Relaxed surfaces of Fe2GeSi (P4/mmm)

Miller indices refer to the conventional cell with roughly a = 2.8 Å, c = 5.7 Å. A slab's termination, or an adsorbate's site, needn't be the most stable one. Unless it was free, the lattice is the bulk crystal's, which may come from another functional.

A (001) slab (12 Fe, 6 Ge and 6 Si atoms), relaxed in r2SCAN+rVV10:
24
Lattice="3.9354 0 0 0 3.9354 0 0 0 30.9286" pbc="T T F"
Ge 1.968 0 7.298
Fe 0 0 8.585
Fe 1.968 1.968 8.585
Si 0 1.968 9.745
Si 1.968 0 9.896
Fe 0 0 11.252
Fe 1.968 1.968 11.252
Ge 0 1.968 12.642
Ge 1.968 0 12.668
Fe 0 0 14.12
Fe 1.968 1.968 14.12
Si 1.968 0 15.469
Si 0 1.968 15.46
Fe 0 0 16.809
Fe 1.968 1.968 16.809
Ge 1.968 0 18.287
Ge 0 1.968 18.26
Fe 0 0 19.677
Fe 1.968 1.968 19.677
Si 0 1.968 21.032
Si 1.968 0 21.184
Fe 0 0 22.343
Fe 1.968 1.968 22.343
Ge 0 1.968 23.63

A (001) slab (6 Fe, 3 Ge and 3 Si atoms), relaxed in r2SCAN+rVV10 with the first 4 atoms held:
12
Lattice="2.7828 0 0 0 2.7828 0 0 0 29.4787" pbc="T T F"
Ge 1.391 1.391 12.666
Fe 0 0 14.116
Si 1.391 1.391 15.464
Fe 0 0 16.813
Ge 1.391 1.391 6.919
Fe 0 0 8.588
Si 1.391 1.391 9.838
Fe 0 0 11.262
Ge 1.391 1.391 18.28
Fe 0 0 19.662
Si 1.391 1.391 21.115
Fe 0 0 22.283

A (110) slab (14 Fe, 7 Ge and 7 Si atoms), relaxed in r2SCAN+rVV10:
28
Lattice="3.9354 0 0 0 5.5962 0 0 0 25.9463" pbc="T T F"
Ge 1.968 0 6.763
Si 1.968 2.798 7.113
Fe 0 1.436 7.16
Fe 0 4.161 7.16
Ge 0 0 8.995
Si 0 2.798 9.044
Fe 1.968 1.438 9.101
Fe 1.968 4.158 9.101
Ge 1.968 0 11.004
Fe 0 1.446 11.027
Si 1.968 2.798 10.997
Fe 0 4.15 11.027
Ge 0 0 12.973
Fe 1.968 1.448 12.973
Si 0 2.798 12.973
Fe 1.968 4.148 12.973
Ge 1.968 0 14.942
Fe 0 1.446 14.919
Si 1.968 2.798 14.95
Fe 0 4.15 14.919
Fe 1.968 1.438 16.846
Fe 1.968 4.158 16.846
Si 0 2.798 16.902
Ge 0 0 16.951
Fe 0 1.436 18.786
Si 1.968 2.798 18.833
Fe 0 4.161 18.786
Ge 1.968 0 19.183

A (102) slab (14 Fe, 7 Ge and 7 Si atoms), relaxed in r2SCAN+rVV10:
28
Lattice="2.7828 0 0 0 7.8926 0 0 0 26.0503" pbc="T T F"
Ge 1.391 4.959 6.846
Si 1.391 0.976 7.125
Fe 0 2.935 7.172
Fe 0 6.942 7.227
Fe 0 0.981 9.119
Ge 1.391 3.021 9.062
Si 1.391 6.911 9.074
Fe 0 4.997 9.158
Si 1.391 4.97 11.039
Fe 0 6.91 11.046
Ge 1.391 1.03 11.059
Fe 0 3.032 11.1
Si 1.391 3.008 13.025
Fe 0 4.942 12.991
Ge 1.391 6.955 13.025
Fe 0 1.075 13.059
Si 1.391 1.047 15.011
Fe 0 2.985 14.951
Ge 1.391 4.987 14.992
Fe 0 7 15.005
Fe 0 1.02 16.892
Fe 0 5.036 16.931
Ge 1.391 2.996 16.989
Si 1.391 6.998 16.976
Fe 0 6.967 18.823
Fe 0 3.082 18.878
Si 1.391 5.041 18.925
Ge 1.391 1.058 19.204

A (103) slab (28 Fe, 14 Ge and 14 Si atoms), relaxed in r2SCAN+rVV10:
56
Lattice="5.5655 0 0 0 10.0504 0 0 0 24.9863" pbc="T T F"
Ge 1.391 9.168 7.125
Fe 2.829 0.895 7.659
Fe 5.519 0.895 7.659
Si 1.391 2.684 7.875
Si 4.174 2.777 7.899
Fe 0.02 4.596 8.314
Fe 2.763 4.596 8.314
Ge 1.391 6.581 8.42
Ge 4.174 6.601 8.364
Fe 0.003 8.486 9.05
Fe 2.78 8.486 9.05
Si 4.174 0.337 9.389
Si 1.391 0.405 9.409
Fe 0.003 2.31 9.869
Fe 2.78 2.31 9.869
Ge 1.391 4.287 10.203
Ge 4.174 4.305 10.184
Fe 2.784 6.224 10.611
Fe 5.565 6.224 10.611
Si 1.391 8.098 10.88
Si 4.174 8.087 10.908
Fe 0.001 10.02 11.303
Fe 2.782 10.02 11.303
Ge 4.174 1.97 11.745
Ge 1.391 1.973 11.755
Fe 2.788 3.936 12.174
Fe 5.561 3.936 12.174
Si 1.391 5.831 12.489
Si 4.174 5.829 12.497
Fe 0.005 7.724 12.812
Fe 2.778 7.724 12.812
Ge 1.391 9.69 13.241
Ge 4.174 9.687 13.231
Fe 2.784 1.64 13.683
Fe 5.564 1.64 13.683
Si 1.391 3.572 14.078
Si 4.174 3.561 14.106
Fe 0.001 5.436 14.375
Fe 2.782 5.436 14.375
Ge 1.391 7.355 14.803
Ge 4.174 7.372 14.783
Fe 2.785 9.35 15.117
Fe 5.563 9.35 15.117
Si 4.174 1.204 15.578
Si 1.391 1.272 15.597
Fe 2.785 3.173 15.936
Fe 5.563 3.173 15.936
Ge 1.391 5.059 16.622
Ge 4.174 5.078 16.566
Fe 2.803 7.064 16.672
Fe 5.545 7.064 16.672
Si 1.391 8.883 17.087
Si 4.174 8.975 17.112
Fe 0.046 0.714 17.328
Fe 2.737 0.714 17.328
Ge 4.174 2.492 17.862
